Relaxed surfaces of CaOs2B2 (Fddd)

Miller indices refer to the conventional cell with roughly a = 6.5 Å, b = 9.2 Å, c = 10.0 Å. A slab's termination, or an adsorbate's site, needn't be the most stable one. Unless it was free, the lattice is the bulk crystal's, which may come from another functional.

A (111) slab with N added as an adsorbate (B8Ca4NOs8), relaxed in RPBE with the first 11 atoms held:
21
Lattice="5.6373 0 0 -1.9691 5.6783 0 0 0 23.3062" pbc="T T F"
Ca 4.266 1.011 6.354
B 2.827 3.354 6.813
Os 1.418 1.878 6.867
B 2.112 0.232 7.843
Os -1.312 4.295 7.851
Os 1.498 4.345 8.089
B 0.025 2.744 8.262
Os 0.593 0.972 9.287
B 2.954 4.983 9.459
Ca 3.406 2.019 9.817
Ca 0.533 4.249 10.989
B 1.065 1.237 11.322
Os 3.344 5.253 11.557
B 3.988 3.524 12.511
Os 2.545 1.904 12.685
Os -0.289 2.002 12.842
B 3.943 0.366 13.072
B 1.174 2.795 13.975
Os 2.615 4.297 14.086
Ca -0.168 5.338 14.674
N 3.349 4.699 15.585

A (111) slab with N added as an adsorbate (B8Ca4NOs8), relaxed in RPBE with the first 11 atoms held:
21
Lattice="5.6373 0 0 -1.9691 5.6783 0 0 0 23.3062" pbc="T T F"
Ca 4.266 1.011 6.354
B 2.827 3.354 6.813
Os 1.418 1.878 6.867
B 2.112 0.232 7.843
Os -1.312 4.295 7.851
Os 1.498 4.345 8.089
B 0.025 2.744 8.262
Os 0.593 0.972 9.287
B 2.954 4.983 9.459
Ca 3.406 2.019 9.817
Ca 0.533 4.249 10.989
B 0.962 1.332 11.354
Os 3.359 5.294 11.5
B 3.886 3.515 12.49
Os 2.4 1.906 12.778
B 3.785 0.347 12.94
Os -0.444 1.947 12.931
Os 2.512 4.393 13.94
B 1.003 2.639 14.246
Ca -0.379 5.271 14.558
N 1.319 3.64 15.217
